Relaxed crystal structures

NaLaS2 (R-3m), relaxed in HSEsol:
{"group": "R-3m", "cell": {"a": 4.186, "c": 19.677}, "sites": [["Na", "3a", 0, 0, 0], ["La", "3b", 0, 0, 0.5], ["S", "6c", 0, 0, 0.2452]]}

NaAcS2 (R-3m), relaxed in HSEsol:
{"group": "R-3m", "cell": {"a": 4.324, "c": 19.801}, "sites": [["Na", "3a", 0, 0, 0], ["Ac", "3b", 0, 0, 0.5], ["S", "6c", 0, 0, 0.2473]]}

Na3AuS2 (R-3c), relaxed in HSEsol:
{"group": "R-3c", "cell": {"a": 7.578, "c": 16.56}, "sites": [["Na", "18e", 0.2824, 0, 0.25], ["Au", "6b", 0, 0, 0], ["S", "12c", 0, 0, 0.1381]]}

Na4SI2 (P-3m1), relaxed in HSEsol:
{"group": "P-3m1", "cell": {"a": 4.905, "c": 11.067}, "sites": [["S", "1a", 0, 0, 0], ["Na", "2d", "1/3", "2/3", 0.0657], ["Na", "2c", 0, 0, 0.2576], ["I", "2d", "1/3", "2/3", 0.3384]]}

Na4SI2 (I4/mmm), relaxed in HSEsol:
{"group": "I4/mmm", "cell": {"a": 4.926, "c": 18.242}, "sites": [["S", "2a", 0, 0, 0], ["Na", "8g", 0, 0.5, 0.0865], ["I", "4e", 0, 0, 0.3215]]}

Na2TeBr6 (P-31m), relaxed in HSEsol:
{"group": "P-31m", "cell": {"a": 7.085, "c": 6.355}, "sites": [["Te", "1a", 0, 0, 0], ["Na", "2d", "1/3", "2/3", 0.5], ["Br", "6k", 0.3166, 0, 0.2339]]}

Na2TeBr6 (P-31m), relaxed in HSEsol:
{"group": "P-31m", "cell": {"a": 7.201, "c": 6.709}, "sites": [["Te", "1a", 0, 0, 0], ["Na", "2c", "1/3", "2/3", 0], ["Br", "6k", 0.3057, 0, 0.2322]]}

NaAcS2 (P63/mmc), relaxed in HSEsol:
{"group": "P6_3/mmc", "cell": {"a": 4.293, "c": 13.799}, "sites": [["Ac", "2a", 0, 0, 0], ["Na", "2d", "1/3", "2/3", 0.75], ["S", "4f", "1/3", "2/3", 0.117]]}

NaAcS2 (I41/amd), relaxed in HSEsol:
{"group": "I4_1/amd", "origin": 1, "cell": {"a": 5.901, "c": 12.439}, "sites": [["Ac", "4a", 0, 0, 0], ["Na", "4b", 0, 0, 0.5], ["S", "8e", 0, 0, 0.2377]]}

Na2ThS3 (C2/m), relaxed in HSEsol:
{"group": "C2/m", "cell": {"a": 7.103, "b": 12.274, "c": 6.98, "beta": 109.9}, "sites": [["Th", "4g", 0, 0.1674, 0], ["Na", "2b", 0, 0.5, 0], ["Na", "2c", 0, 0, 0.5], ["Na", "4h", 0, 0.3397, 0.5], ["S", "4i", 0.2261, 0, 0.2355], ["S", "8j", 0.2547, 0.3238, 0.2336]]}

Na2ThS3 (C2/c), relaxed in HSEsol:
{"group": "C2/c", "cell": {"a": 7.067, "b": 12.053, "c": 7.037, "beta": 110.61}, "sites": [["Th", "4e", 0, 0.0891, 0.25], ["Na", "4e", 0, 0.4179, 0.25], ["Na", "4e", 0, 0.7466, 0.25], ["S", "4d", 0.25, 0.25, 0.5], ["S", "8f", 0.2723, 0.575, 0.4958]]}

CsNaS (P4/nmm), relaxed in HSEsol:
{"group": "P4/nmm", "origin": 1, "cell": {"a": 4.736, "c": 7.811}, "sites": [["Na", "2a", 0, 0, 0], ["Cs", "2c", 0, 0.5, 0.6491], ["S", "2c", 0, 0.5, 0.195]]}

Na2ThS3 (Immm), relaxed in HSEsol:
{"group": "Immm", "cell": {"a": 4.102, "b": 12.207, "c": 5.578}, "sites": [["Th", "2a", 0, 0, 0], ["Na", "4g", 0, 0.3314, 0], ["S", "2c", 0.5, 0.5, 0], ["S", "4h", 0, 0.3477, 0.5]]}

Na2ThS3 (R-3), relaxed in HSEsol:
{"group": "R-3", "cell": {"a": 6.983, "c": 20.811}, "sites": [["Na", "3a", 0, 0, 0], ["Na", "3b", 0, 0, 0.5], ["Na", "6c", 0, 0, 0.1568], ["Th", "6c", 0, 0, 0.332], ["S", "18f", 0.3541, -0.0011, 0.077]]}
